Relaxed point defects in ZnCdSSe (Pna21)

Each is one defect in a periodic cell, named by the atoms that it adds and removes. Nearby atoms may have rearranged, and its site needn't be the most stable one. Unless it was free, the lattice is the bulk crystal's, which may come from another functional.

Cd in place of one S atom (Cd13S11Se12Zn12, charge -1, atomic moments summing to 0.5 μB), relaxed in r2SCAN:
48
Lattice="-7.0775 0 6.6272 0 -8.153 6.6272 7.0775 8.153 6.6272" pbc="T T T"
Cd 0.174 0.583 2.067
Cd 2.315 1.59 3.538
Zn -0.513 -1.3 3.591
Se -0.712 -5.111 5.71
S 3.091 4.998 5.655
Se -4.218 1.119 5.808
S -0.534 -0.971 5.879
Se -0.733 2.964 6.035
Se 2.846 1.099 6.089
Cd 0.697 -3.075 6.627
Cd -2.942 -1.028 6.744
Zn 4.034 3.137 6.692
Zn 0.485 0.963 6.761
S -2.725 -4.984 9.044
S -3.099 3.214 9.005
S 3.995 3.165 9.022
S 0.441 0.963 9.09
Se -6.245 -3.121 9.185
Se 0.663 -2.765 9.241
Se 4.238 -1.081 9.153
Se 0.727 5.117 9.172
Se 4.247 6.935 9.233
Se -3.074 -0.886 9.376
Cd 6.426 2.935 9.705
Cd -4.032 -7.054 9.801
Zn -3.88 -3.145 9.938
Zn 3.016 -3.043 9.934
Cd 2.854 1.049 9.888
Cd -0.749 3.048 9.888
Zn -0.698 -0.853 9.979
Zn 3.013 5.005 10.045
Cd -0.144 -5.153 10.057
S -0.512 7.137 12.085
S -4.021 -3.192 12.292
S -0.461 -0.926 12.32
S 3.085 4.99 12.379
Se 2.897 1.127 12.555
Se -0.699 2.961 12.551
Zn -6.63 -7.186 12.9
Cd -2.855 -1.105 13.135
Cd 0.711 -3.039 13.158
Cd 4.283 -1.064 13.202
Cd 0.669 5.171 13.166
Zn -3.084 -5.044 13.313
Zn 0.544 0.954 13.267
Zn 4.129 3.13 13.347
S 0.601 0.851 15.59
Zn -0.488 -1.038 16.423

Cd in place of one S atom (Cd13S11Se12Zn12, charge -3, atomic moments summing to 0.5 μB), loosely relaxed in r2SCAN:
48
Lattice="-7.0775 0 6.6272 0 -8.153 6.6272 7.0775 8.153 6.6272" pbc="T T T"
Cd 1.753 0.889 2.712
Zn -0.428 -0.781 3.609
Se -3.89 1.167 5.643
Se 2.804 1.198 5.73
S 3.248 5.12 5.718
Se -0.575 -5.225 5.844
S -0.426 -0.948 5.932
Se -0.618 3.064 6.183
Cd 0.696 -3.103 6.71
Cd -2.85 -1.045 6.712
Zn 4.015 3.097 6.651
Zn 0.611 0.985 6.765
Cd -0.943 -7.215 8.293
S 4.038 3.078 8.995
S -3.076 -4.796 9.07
S 0.509 0.909 9.1
S -3.247 3.051 9.051
Se -6.425 -2.846 9.228
Se 4.275 -1.145 9.157
Se 0.672 5.048 9.198
Se -2.912 -0.895 9.339
Se 4.171 6.765 9.346
Se 0.687 -2.959 9.366
Cd -3.995 -7.124 9.632
Cd -0.859 2.948 9.824
Cd 2.916 0.998 9.917
Cd 6.481 3.06 9.85
Zn 3.059 -3.145 9.989
Zn -4.088 -2.949 9.971
Zn -0.564 -0.973 9.99
Zn 2.957 4.851 10.087
Cd -0.492 -5.349 10.178
S -0.269 7.176 12.094
S -4.006 -3.112 12.348
S -0.462 -0.916 12.354
S 3.132 4.95 12.417
Se -0.684 2.969 12.513
Se 2.904 1.133 12.552
Cd -2.93 -0.921 13.119
Cd 0.858 -2.941 13.184
Cd 0.714 5.131 13.209
Zn -6.035 -7.431 13.313
Cd 4.515 -0.927 13.315
Zn 0.545 0.98 13.259
Zn -3.014 -4.958 13.383
Zn 4.207 3.118 13.391
S 0.571 0.917 15.579
Zn -0.416 -1.014 16.444

Cd in place of one Se atom (Cd13S12Se11Zn12, charge -2), relaxed in r2SCAN:
48
Lattice="-7.0775 0 6.6272 0 -8.153 6.6272 7.0775 8.153 6.6272" pbc="T T T"
S 0.523 0.711 2.327
Zn -0.522 -1.055 3.343
S -0.501 -0.904 5.642
Se -0.751 -5.308 5.841
Se 2.794 1.125 5.934
Se -4.258 1.132 5.964
Se -0.859 2.884 5.989
S 3.257 5.003 5.971
Cd 0.556 -3.066 6.641
Cd -2.845 -1.044 6.579
Zn 0.422 0.973 6.676
Zn 4.118 3.035 6.768
S -3.023 -5.027 8.988
S 0.438 1.177 9.009
Se 0.705 5.239 8.986
S 3.993 3.122 9.081
S -3.263 3.296 9.117
Se -6.353 -3.05 9.233
Cd 0.792 -2.846 9.216
Se -2.713 -1.112 9.242
Se 4.314 -1.067 9.235
Se 4.203 7.02 9.305
Cd -0.447 -5.159 9.785
Cd -0.777 3.272 9.81
Cd -4.167 -7.051 9.945
Zn -3.965 -3.15 9.943
Cd -4.213 1.026 9.893
Cd 2.807 0.992 9.897
Cd 6.389 2.946 9.873
Zn 2.899 5.003 9.969
Zn -0.347 -0.677 10.075
Zn 3.181 -2.928 10.329
Cd 0.705 -3.176 11.979
S -4.075 -3.179 12.259
S 3.059 4.988 12.325
S -0.458 7.17 12.298
S -0.575 -0.895 12.388
Se 2.826 1.097 12.548
Se -0.674 2.91 12.505
Cd -2.968 -1.11 13.201
Cd 0.667 5.08 13.219
Zn -6.586 -7.256 13.279
Cd 4.281 -0.968 13.312
Zn 0.508 0.902 13.326
Zn 4.04 3.108 13.304
Zn -3.118 -4.966 13.391
S 0.539 0.913 15.649
Zn -0.398 -1.015 16.581

Cd in place of one Se atom (Cd13S12Se11Zn12, charge -4), loosely relaxed in r2SCAN:
48
Lattice="-7.0775 0 6.6272 0 -8.153 6.6272 7.0775 8.153 6.6272" pbc="T T T"
S 0.387 0.907 2.365
Zn -0.517 -0.925 3.421
S -0.457 -0.961 5.718
Se -0.798 -5.391 5.785
Se -0.79 2.847 5.761
S 3.159 4.92 5.807
Se -4.242 1.089 5.948
Se 2.757 1.091 6.008
Cd -2.799 -1.058 6.621
Cd 0.553 -3.279 6.794
Zn 0.373 1.011 6.764
Zn 4.018 3.069 6.796
S -3.016 -4.963 8.947
S -2.914 3.012 9.048
Se 0.812 5.303 8.995
Cd 1.095 -2.224 9.116
S 0.37 1.152 9.091
S 3.94 3 9.116
Se -6.409 -2.99 9.29
Se -3.06 -1.034 9.252
Se 4.253 6.981 9.254
Cd -0.286 -4.628 9.417
Cd 6.363 2.964 9.815
Cd -4.004 -7.045 9.942
Cd 2.729 0.714 9.86
Cd -0.55 3.309 9.934
Zn 3.136 -3.285 10.016
Zn -4.023 -3.163 9.985
Cd -4.377 1.142 9.982
Zn 2.972 4.959 9.969
Zn -0.72 -0.858 10.097
Cd 0.545 -3.012 11.723
S -4.062 -3.273 12.29
S 3.086 4.971 12.325
S -0.421 7.164 12.352
S -0.767 -0.771 12.498
Se 2.786 1.025 12.543
Se -0.686 2.985 12.615
Cd 4.232 -1.124 13.211
Zn -6.565 -7.274 13.331
Zn -2.959 -5.046 13.339
Zn 3.991 3.04 13.276
Cd 0.723 5.11 13.282
Cd -3.111 -1.185 13.42
Zn 0.459 0.927 13.367
S 0.676 0.996 15.688
Se -2.551 -1.151 16.012
Zn -0.244 -0.932 16.614

Cd in place of one Se atom (Cd13S12Se11Zn12, charge -1, atomic moments summing to 0.5 μB), loosely relaxed in r2SCAN:
48
Lattice="-7.0775 0 6.6272 0 -8.153 6.6272 7.0775 8.153 6.6272" pbc="T T T"
S 0.515 0.824 2.336
Zn -0.512 -0.987 3.34
S -0.477 -0.891 5.639
Se -0.734 -5.265 5.847
Se -4.229 1.137 5.947
Se 2.82 1.124 5.931
Se -0.773 2.918 5.973
S 3.295 4.998 5.95
Cd -2.838 -1.052 6.507
Cd 0.595 -3.042 6.63
Zn 0.463 0.956 6.676
Zn 4.133 3.03 6.775
S -3.072 -5.027 8.967
S 0.444 1.015 9.031
Se 0.691 5.222 8.965
S 3.988 3.125 9.079
S -3.184 3.225 9.076
Se -6.371 -2.997 9.223
Cd 0.775 -2.884 9.226
Se -2.781 -1.142 9.191
Se 4.26 -1.112 9.26
Se 4.213 7.031 9.296
Cd -0.693 3.196 9.826
Cd -4.213 -7.08 9.927
Cd -0.648 -5.213 9.865
Cd -4.208 1.018 9.902
Cd 2.835 1.013 9.924
Cd 6.39 2.986 9.874
Zn 2.894 5.018 9.946
Zn -4.009 -3.16 9.957
Zn -0.6 -0.652 10.169
Zn 3.254 -3.061 10.306
Cd 0.754 -3.082 12.018
S -4.045 -3.181 12.259
S 3.056 4.988 12.301
S -0.43 7.205 12.303
S -0.579 -0.869 12.439
Se -0.66 2.925 12.509
Se 2.837 1.091 12.559
Cd -2.985 -1.115 13.237
Cd 0.677 5.103 13.209
Zn -6.565 -7.206 13.264
Zn -3.076 -4.976 13.343
Cd 4.31 -0.966 13.305
Zn 4.045 3.112 13.263
Zn 0.528 0.948 13.351
S 0.492 0.909 15.665
Zn -0.42 -1.042 16.588

Cd in place of one Se atom (Cd13S12Se11Zn12, charge -3, atomic moments summing to 0.5 μB), loosely relaxed in r2SCAN:
48
Lattice="-7.0775 0 6.6272 0 -8.153 6.6272 7.0775 8.153 6.6272" pbc="T T T"
S 0.429 0.925 2.384
Zn -0.502 -0.921 3.406
S -0.46 -0.998 5.71
Se -0.792 -5.392 5.788
Se -0.808 2.828 5.804
S 3.149 4.93 5.833
Se -4.246 1.095 5.968
Se 2.753 1.082 5.985
Cd -2.816 -1.065 6.583
Zn 0.363 0.964 6.723
Cd 0.555 -3.285 6.778
Zn 4.028 3.04 6.776
S -3.041 -4.982 8.936
Se 0.78 5.253 9.001
Cd 1.111 -2.249 9.12
S 0.348 1.086 9.073
S 3.949 3.024 9.097
S -3.04 3.14 9.082
Se -2.938 -1.081 9.244
Se -6.399 -2.982 9.267
Se 4.254 6.983 9.261
Cd -0.393 -4.638 9.433
Cd 6.372 2.972 9.818
Cd 2.741 0.789 9.864
Cd -0.622 3.263 9.896
Cd -4.026 -7.058 9.956
Zn -4.027 -3.171 9.973
Cd -4.306 1.085 9.953
Zn 2.957 4.962 9.969
Zn 3.285 -3.074 10.13
Zn -0.675 -0.756 10.204
Cd 0.552 -3.07 11.744
S -4.072 -3.274 12.276
S 3.072 4.966 12.322
S -0.436 7.16 12.352
S -0.72 -0.828 12.524
Se 2.784 1.029 12.53
Se -0.699 2.952 12.586
Cd 4.228 -1.095 13.233
Zn -6.571 -7.279 13.341
Zn 3.994 3.043 13.259
Cd 0.704 5.089 13.261
Zn -2.981 -5.03 13.354
Cd -3.119 -1.187 13.358
Zn 0.476 0.923 13.375
S 0.658 0.98 15.693
Se -2.544 -1.073 15.951
Zn -0.228 -0.961 16.627

Zn in place of one S atom (Cd12S11Se12Zn13, charge +2), relaxed in r2SCAN:
48
Lattice="-7.0775 0 6.6272 0 -8.153 6.6272 7.0775 8.153 6.6272" pbc="T T T"
Zn 0.435 0.804 2.287
Zn -0.696 -1.351 3.556
S 3.069 4.982 5.716
S -0.476 -0.95 5.764
Se -0.721 -5.121 5.874
Se -4.198 1.108 5.946
Se -0.694 2.948 5.95
Se 2.83 1.11 5.956
Cd 0.743 -3.032 6.613
Cd -2.882 -1.108 6.592
Zn 0.507 0.954 6.696
Zn 4.051 3.13 6.688
S -3.067 -5.012 8.992
S 0.465 0.927 9.011
S -3.069 3.2 9.012
S 4.005 3.171 9.01
Se -6.326 -2.936 9.146
Se 0.722 -2.941 9.244
Se -2.843 -1.154 9.228
Se 4.212 -1.106 9.226
Se 0.708 5.214 9.218
Se 4.237 7.056 9.19
Cd 6.397 3.043 9.804
Cd -4.219 -7.104 9.898
Cd 2.854 1.067 9.893
Cd -0.646 3.046 9.882
Cd -0.796 -4.885 10.014
Zn -4.045 -3.151 10.011
Zn 3.053 -3.098 10.035
Zn -0.498 -0.931 10.007
Cd -3.886 1.085 10.029
Zn 3.025 5.025 9.967
S -3.987 -3.162 12.321
S -0.472 -0.913 12.328
S 3.085 4.978 12.298
S -0.497 7.209 12.291
Se 2.821 1.115 12.54
Se -0.709 2.949 12.53
Zn -6.569 -7.128 12.725
Cd 4.182 -1.045 13.147
Cd 0.689 5.1 13.096
Cd 0.689 -2.998 13.202
Cd -2.837 -1.061 13.22
Zn -3.031 -5.01 13.314
Zn 0.497 0.961 13.313
Zn 4.005 3.092 13.277
S 0.481 0.928 15.654
Zn -0.539 -0.965 16.556

Zn in place of one S atom (Cd12S11Se12Zn13, charge +4), relaxed in r2SCAN:
48
Lattice="-7.0775 0 6.6272 0 -8.153 6.6272 7.0775 8.153 6.6272" pbc="T T T"
Zn -0.669 -1.386 3.581
S 3.035 4.83 5.711
S -0.414 -0.99 5.768
Se -0.687 2.882 5.929
Se -4.167 1.136 6.048
Se 2.896 1.078 6.03
Se -0.738 -5.276 6.128
Cd 0.767 -3.062 6.669
Cd -2.77 -1.013 6.655
Zn 0.564 0.925 6.701
Zn 4.146 3.072 6.728
S -3.107 -5 8.932
S 0.5 0.946 9.017
S -3.018 3.163 9.039
Se 4.425 7.348 9.009
S 4.094 3.197 9.057
Se 0.689 5.22 9.139
Se -6.358 -3.03 9.231
Se 0.772 -2.908 9.265
Se -2.762 -1.202 9.26
Se 4.228 -1.152 9.286
Cd 2.9 1.05 9.793
Cd -0.604 3.057 9.892
Zn 2.872 4.865 9.946
Zn 3.075 -3.175 10.037
Zn -0.412 -0.91 10.044
Cd 6.419 2.959 9.991
Cd -4.308 -7.07 10.078
Cd -0.913 -4.62 10.104
Zn -4.115 -3.015 10.112
Cd -3.632 1.055 10.158
S 3.038 5.213 12.209
S -0.473 7.13 12.279
S -3.97 -3.18 12.375
S -0.428 -0.916 12.358
Se -0.641 2.913 12.536
Se 2.881 1.163 12.553
Zn -6.489 -7.269 12.729
Cd 4.162 -1.229 12.862
Cd 0.656 -3.057 13.144
Zn 3.872 3.375 13.127
Cd 0.676 5.058 13.198
Cd -2.788 -1.093 13.274
Zn -2.962 -4.987 13.365
Zn 0.509 0.939 13.372
Zn 4.736 1.232 14.337
S 0.484 0.908 15.698
Zn -0.52 -0.999 16.561

Zn in place of one S atom (Cd12S11Se12Zn13, charge -2), relaxed in r2SCAN:
48
Lattice="-7.0775 0 6.6272 0 -8.153 6.6272 7.0775 8.153 6.6272" pbc="T T T"
Zn 0.511 0.906 1.987
Zn 0.111 -0.338 3.939
Se -0.766 -5.044 5.69
S 3.097 5.007 5.671
Se -0.691 2.953 5.994
S -0.4 -0.948 6.058
Se 2.9 1.161 6.064
Cd -2.924 -0.965 6.554
Zn 4.076 3.181 6.719
Cd 0.715 -3.141 6.798
Zn 0.549 1.023 6.875
S -3.3 -4.941 8.92
S -3.164 2.99 9.043
S 3.939 3.21 9.03
Se -6.455 -2.59 9.238
Se -2.729 -1.187 9.206
Se 4.101 -1.222 9.173
S 0.47 0.89 9.184
Se 0.573 5.164 9.168
Se 4.195 6.988 9.164
Se 0.568 -3.305 9.404
Cd 6.395 3.312 9.709
Zn -4.147 -3.059 9.944
Cd 2.909 1.04 9.866
Cd -0.797 2.997 9.898
Zn 2.911 5.114 9.914
Zn 2.919 -3.273 9.957
Zn -0.411 -1.158 9.961
Cd -4.427 0.747 10.003
Cd -1.288 -6.138 10.076
Se -4.157 -6.983 12.236
S -4.039 -3.193 12.318
S -0.468 -0.913 12.319
S 3.015 5.074 12.272
Se 2.836 1.158 12.519
Se -0.662 3.085 12.566
Zn -6.556 -7.039 12.977
Cd 0.702 -3.032 13.139
Cd -2.874 -1.087 13.153
Cd 4.239 -1.024 13.19
Zn 4.029 3.207 13.245
Cd 0.669 5.334 13.218
Zn -3.036 -5.068 13.337
Zn 0.478 1.008 13.25
S 0.272 0.998 15.568
Cd 2.728 0.947 16.207
Zn -0.639 -0.976 16.466
S -0.52 -0.847 18.759

Zn in place of one S atom (Cd12S11Se12Zn13, charge -4), loosely relaxed in r2SCAN:
48
Lattice="-7.0775 0 6.6272 0 -8.153 6.6272 7.0775 8.153 6.6272" pbc="T T T"
Cd 1.789 0.759 2.79
Zn -0.421 -0.848 3.532
Se -3.951 1.196 5.704
Se 2.771 1.191 5.718
Se -0.613 -5.233 5.848
S 3.3 5.176 5.759
S -0.46 -0.963 5.912
Se -0.633 3.08 6.048
Zn 3.962 3.128 6.63
Cd 0.669 -3.103 6.686
Cd -2.884 -1.054 6.65
Zn 0.536 0.998 6.709
Zn -0.599 -7.206 8.562
S -3.098 -4.839 9.043
S 3.977 3.034 8.983
S -3.257 3.072 9.049
Se 4.298 -1.14 9.134
S 0.461 0.949 9.064
Se 0.628 5.021 9.142
Se -6.5 -3.011 9.245
Se 0.777 -2.792 9.323
Se -2.943 -0.98 9.302
Se 4.14 6.715 9.403
Cd -3.914 -7.157 9.694
Zn -4.157 -3.033 9.942
Cd 2.868 0.949 9.902
Cd 6.415 2.919 9.862
Cd -0.891 2.963 9.852
Cd -0.393 -5.182 9.96
Zn -0.599 -0.927 9.982
Zn 3.109 -3.132 10.071
Zn 2.891 4.825 10.064
S -0.207 7.164 12.077
S -4.028 -3.12 12.327
S -0.481 -0.925 12.34
S 3.072 4.935 12.402
Se 2.909 1.117 12.533
Se -0.711 2.926 12.523
Cd 0.898 -2.973 13.118
Cd -2.954 -0.932 13.099
Cd 0.663 5.106 13.242
Zn 0.557 0.95 13.262
Zn -6.142 -7.346 13.372
Zn -2.987 -4.937 13.38
Zn 4.168 3.129 13.379
Cd 4.886 -0.41 13.633
S 0.62 0.86 15.57
Zn -0.404 -1.034 16.44

Zn in place of one S atom (Cd12S11Se12Zn13, charge +1, atomic moments summing to 0.5 μB), relaxed in r2SCAN:
48
Lattice="-7.0775 0 6.6272 0 -8.153 6.6272 7.0775 8.153 6.6272" pbc="T T T"
Zn 0.485 0.833 2.176
Zn -0.598 -1.259 3.574
S 3.078 4.982 5.691
Se -0.734 -5.095 5.78
S -0.477 -0.936 5.808
Se -4.28 1.113 5.939
Se 2.879 1.114 6.038
Se -0.702 2.927 5.967
Cd 0.724 -3.054 6.603
Cd -2.903 -1.051 6.622
Zn 0.549 0.958 6.726
Zn 4.072 3.149 6.698
S -3.026 -5.007 8.995
S 0.476 0.912 9.044
S -3.088 3.122 9.039
S 4.014 3.19 9.017
Se -6.285 -2.9 9.138
Se 0.707 -2.969 9.241
Se 4.207 -1.131 9.202
Se 0.712 5.19 9.198
Se 4.293 7.071 9.205
Se -2.862 -1.076 9.263
Cd 6.428 3.068 9.755
Cd -4.214 -7.095 9.913
Cd 2.879 1.061 9.879
Cd -0.678 3.023 9.882
Cd -0.719 -5.004 10.005
Zn -3.984 -3.118 10
Zn 3.057 -3.142 9.994
Zn -0.523 -0.951 10
Zn 3.036 5.051 9.97
Cd -4.249 1.072 10.066
S -0.521 7.193 12.199
S -3.99 -3.19 12.322
S -0.456 -0.931 12.325
S 3.081 5.012 12.304
Se 2.849 1.133 12.533
Se -0.688 2.958 12.534
Zn -6.709 -7.154 12.985
Cd 4.207 -1.046 13.147
Cd 0.675 5.145 13.083
Cd 0.699 -3.03 13.183
Cd -2.832 -1.092 13.195
Zn -3.053 -5.054 13.339
Zn 0.518 0.956 13.288
Zn 4.043 3.13 13.271
S 0.495 0.929 15.619
Zn -0.534 -0.97 16.506

Zn in place of one S atom (Cd12S11Se12Zn13, charge +3, atomic moments summing to 0.5 μB), loosely relaxed in r2SCAN:
48
Lattice="-7.0775 0 6.6272 0 -8.153 6.6272 7.0775 8.153 6.6272" pbc="T T T"
Zn -0.676 -1.379 3.565
S -0.473 -0.926 5.747
S 3.019 4.865 5.715
Se -0.719 -5.056 5.851
Se -0.73 2.881 5.943
Se 2.867 1.053 5.958
Se -4.342 1.108 6.128
Cd 0.78 -2.981 6.603
Cd -2.859 -1.03 6.63
Zn 0.557 0.941 6.695
Zn 4.087 3.061 6.686
Zn -1.792 -7.023 8.051
S -3.079 -5.093 8.967
S 0.513 0.933 9.014
S -3.022 3.158 9.039
S 4.025 3.199 9.012
Se -6.296 -2.908 9.146
Se 0.789 -2.954 9.213
Se -2.746 -1.222 9.235
Se 4.208 -1.134 9.247
Se 0.691 5.241 9.19
Se 4.264 7.177 9.181
Cd 6.421 3.057 9.772
Cd 2.899 1.068 9.894
Cd -0.592 3.053 9.886
Zn 2.963 5.003 9.938
Zn 3.096 -3.159 10.05
Zn -0.391 -0.951 9.999
Cd -4.371 -7.095 10.134
Cd -0.829 -4.725 10.077
Zn -4.047 -3.103 10.06
Cd -3.712 1.028 10.07
S -3.949 -3.188 12.34
S -0.411 -0.918 12.322
S 3.057 5.098 12.254
S -0.508 7.204 12.282
Se -0.662 2.917 12.534
Se 2.958 1.11 12.603
Zn -6.725 -7.142 13.047
Cd 4.167 -1.224 13.032
Cd 0.664 5.105 13.106
Cd 0.635 -3.057 13.188
Cd -2.773 -1.093 13.244
Zn 3.987 3.25 13.171
Zn 0.57 0.942 13.317
Zn -3.052 -5.053 13.356
S 0.47 0.934 15.648
Zn -0.55 -0.951 16.552

Zn in place of one S atom (Cd12S11Se12Zn13, charge -1, atomic moments summing to 0.5 μB), relaxed in r2SCAN:
48
Lattice="-7.0775 0 6.6272 0 -8.153 6.6272 7.0775 8.153 6.6272" pbc="T T T"
Zn 0.589 0.694 2.119
Zn -0.918 -0.451 3.691
S 3.109 5.012 5.665
Se -0.717 -5.158 5.783
S -0.504 -0.963 5.906
Se 2.839 1.146 5.94
Se -0.657 2.981 6.019
Cd 0.66 -3.106 6.734
Cd -2.941 -1.016 6.67
Zn 4.039 3.137 6.684
Zn 0.507 0.951 6.77
S -3.194 -4.935 8.971
S -3.035 3.158 8.993
S 3.977 3.189 9.016
S 0.486 0.834 9.098
Se -6.448 -2.559 9.235
Se 4.127 -1.173 9.164
Se 0.621 5.182 9.196
Se 4.091 6.979 9.154
Se -2.772 -1.125 9.292
Se 0.557 -3.312 9.363
Cd 6.419 3.31 9.786
Zn 2.92 -3.203 9.948
Cd 2.897 1.048 9.882
Cd -4.245 1.052 9.858
Cd -0.68 2.97 9.883
Zn -4.142 -3.047 9.965
Zn -0.429 -1.156 9.979
Zn 2.923 5.017 9.987
Cd -1.024 -5.863 10.093
Se -4.107 -7.002 12.31
S -4.067 -3.172 12.32
S -0.465 -0.917 12.329
S 3.046 5.025 12.318
Se 2.841 1.138 12.539
Se -0.687 3.028 12.546
Zn -6.447 -7.147 13.048
Cd -2.889 -1.054 13.131
Cd 4.28 -1.024 13.132
Cd 0.738 -2.996 13.174
Cd 0.669 5.225 13.232
Zn -3.019 -5.015 13.292
Zn 0.481 0.996 13.272
Zn 4.058 3.155 13.278
S 0.306 1.014 15.595
Cd 2.739 1.036 16.292
Zn -0.613 -0.962 16.495
S -0.464 -0.898 18.798

Zn in place of one S atom (Cd12S11Se12Zn13, charge -3, atomic moments summing to 0.5 μB), relaxed in r2SCAN:
48
Lattice="-7.0775 0 6.6272 0 -8.153 6.6272 7.0775 8.153 6.6272" pbc="T T T"
Zn 0.021 0.71 2.092
Zn -0.823 -0.779 3.682
Se -3.996 1.186 5.719
S 3.277 5.134 5.716
Se -0.648 -5.188 5.772
Se 2.797 1.148 5.764
S -0.498 -0.99 5.962
Se -0.615 3.033 6.088
Zn 3.96 3.131 6.603
Cd 0.69 -3.129 6.702
Cd -2.947 -1.065 6.673
Zn 0.551 0.954 6.736
S -3.131 -4.923 9.024
S -3.131 3.132 9.013
S 3.96 3.079 8.97
Se 4.2 -1.182 9.101
S 0.521 0.867 9.083
Se 0.61 5.044 9.123
Se -6.476 -2.801 9.226
Se 0.647 -3.07 9.345
Se -2.885 -1.032 9.314
Se 4.022 6.804 9.323
Cd -4.734 1.099 9.529
Cd 6.411 3.109 9.766
Zn -4.15 -3.068 9.939
Cd 2.937 0.965 9.945
Cd -0.772 2.92 9.865
Zn -0.522 -1.034 9.966
Zn 2.863 4.853 10.04
Cd -0.677 -5.468 10.075
Zn 3.005 -3.166 10.066
S -0.25 7.179 12.002
S -4.03 -3.149 12.311
S -0.446 -0.939 12.322
S 3.048 4.948 12.375
Se -0.692 2.932 12.524
Se 2.963 1.067 12.583
Cd 0.913 -2.982 13.107
Cd -2.902 -0.982 13.078
Zn -6.275 -7.251 13.166
Zn 0.577 0.953 13.241
Cd 0.619 5.156 13.211
Zn -2.976 -4.959 13.325
Zn 4.121 3.131 13.336
Cd 5.161 -0.057 13.806
S 0.454 0.92 15.55
Cd 2.898 0.997 16.342
Zn -0.515 -1.041 16.389

Zn in place of one Se atom (Cd12S12Se11Zn13, charge -2), relaxed in r2SCAN:
48
Lattice="-7.0775 0 6.6272 0 -8.153 6.6272 7.0775 8.153 6.6272" pbc="T T T"
S 0.507 0.703 2.297
Zn -0.51 -1.044 3.412
S -0.489 -0.892 5.713
Se -0.788 3.007 5.69
Se -0.748 -5.254 5.877
Se 2.837 1.127 5.887
Se -4.232 1.159 5.907
S 3.312 4.984 5.98
Cd -2.884 -1.032 6.571
Zn 0.443 1.091 6.56
Zn 4.142 3.012 6.78
Cd 0.252 -3 7.158
S 0.494 1.21 8.893
S -3.027 -4.988 9.012
S -3.083 3.176 9.016
Se 0.72 5.246 8.991
S 4.007 3.081 9.092
Se -6.368 -3.034 9.243
Se 4.222 -1.228 9.233
Se -2.837 -1.123 9.227
Se 4.229 7.032 9.286
Cd -0.317 -5.067 9.447
Zn 0.831 -2.805 9.655
Zn -0.349 -0.797 9.662
Cd -4.218 1.039 9.849
Cd -4.19 -7.049 9.889
Cd 2.829 0.914 9.862
Cd 6.408 2.961 9.903
Cd -0.699 3.204 9.852
Zn 2.971 5.003 9.935
Zn -4.02 -3.156 10.085
Zn 3.026 -3.253 10.313
S -0.58 -0.87 12.224
S -0.423 7.189 12.245
S 3.057 4.984 12.292
S -4.256 -3.149 12.418
Se 2.824 1.076 12.526
Se -0.641 2.935 12.512
Cd 0.74 -3.012 12.752
Zn -6.565 -7.23 13.24
Cd -2.92 -1.127 13.181
Cd 0.687 5.112 13.233
Zn -3.046 -4.922 13.279
Cd 4.33 -0.967 13.276
Zn 0.482 0.873 13.274
Zn 4.007 3.096 13.308
S 0.497 0.9 15.611
Zn -0.503 -1.001 16.524

Zn in place of one Se atom (Cd12S12Se11Zn13, charge -4), loosely relaxed in r2SCAN:
48
Lattice="-7.0775 0 6.6272 0 -8.153 6.6272 7.0775 8.153 6.6272" pbc="T T T"
S 0.381 0.84 2.35
Zn -0.524 -0.977 3.426
S -0.443 -0.97 5.723
Se -0.771 2.825 5.836
S 3.205 4.943 5.766
Se -0.735 -5.27 5.851
Se -4.251 1.114 5.957
Se 2.801 1.116 5.971
Cd -2.792 -1.038 6.627
Zn 0.435 0.975 6.751
Zn 4.052 3.099 6.769
Cd 0.703 -3.147 6.899
S -3.111 -4.98 8.95
Se 0.753 5.261 9.004
S 0.451 1.047 9.076
S -2.946 3.073 9.051
S 3.969 3.081 9.098
Se -6.408 -3.005 9.275
Zn 0.837 -2.596 9.263
Se 4.398 -1.141 9.306
Se -3.011 -1.012 9.256
Se 4.227 7.006 9.269
Cd -0.428 -4.798 9.536
Cd -4.1 -7.054 9.949
Zn 2.969 -3.222 9.913
Cd 2.816 0.858 9.887
Cd -4.376 1.157 9.933
Cd 6.369 2.967 9.885
Cd -0.558 3.191 9.888
Zn -4.012 -3.123 9.977
Zn -0.59 -0.958 10.027
Zn 2.932 5.001 9.971
Cd 0.599 -3.062 11.78
S -3.996 -3.218 12.285
S 3.081 4.999 12.325
S -0.45 7.193 12.327
S -0.63 -0.771 12.456
Se 2.827 1.065 12.559
Se -0.662 2.987 12.588
Cd 4.221 -1.111 13.232
Zn -6.593 -7.239 13.306
Cd -2.967 -1.116 13.306
Zn 4.028 3.082 13.276
Cd 0.707 5.137 13.264
Zn -2.965 -5.027 13.351
Zn 0.493 0.964 13.381
S 0.587 0.957 15.704
Zn -0.36 -0.987 16.592

Zn in place of one Se atom (Cd12S12Se11Zn13, charge -1, atomic moments summing to 0.5 μB), relaxed in r2SCAN:
48
Lattice="-7.0775 0 6.6272 0 -8.153 6.6272 7.0775 8.153 6.6272" pbc="T T T"
S 0.5 0.803 2.345
Zn -0.484 -0.993 3.456
Se -0.722 3.014 5.584
Se -0.808 -5.407 5.781
S -0.421 -0.998 5.783
Se -4.201 1.117 5.943
Se 2.81 1.132 5.877
S 3.176 4.99 5.851
Cd -2.826 -1.065 6.609
Zn 0.424 1.056 6.563
Zn 4.072 3.059 6.725
Cd 0.38 -3.299 6.937
S 0.436 1.114 8.925
S -3.066 -4.981 8.997
S 3.988 3.126 9.043
S -3.065 3.207 8.984
Se 0.725 5.232 9.116
Se -6.382 -2.988 9.237
Se 4.283 -1.111 9.21
Cd -0.444 -4.957 9.266
Se -2.824 -1.13 9.27
Se 4.272 7.04 9.271
Zn 0.873 -2.67 9.478
Cd -4.195 1.068 9.839
Cd 6.4 2.981 9.811
Cd -4.145 -7.073 9.928
Cd 2.81 0.988 9.855
Cd -0.704 3.153 9.888
Zn -0.448 -0.757 9.984
Zn 3.026 5.034 9.968
Zn -4.062 -3.145 10.057
Zn 3.111 -3.093 10.164
S 3.084 4.983 12.312
S -0.442 7.153 12.282
S -4.224 -3.19 12.401
S -0.579 -0.893 12.357
Se 2.8 1.062 12.515
Se -0.681 2.935 12.541
Cd 0.674 -3.04 13.035
Zn -2.982 -4.963 13.242
Cd -2.985 -1.105 13.174
Cd 0.706 5.09 13.223
Zn -6.547 -7.292 13.272
Cd 4.282 -1.013 13.253
Zn 0.492 0.908 13.317
Zn 3.982 3.067 13.293
S 0.552 0.915 15.639
Zn -0.463 -0.952 16.571
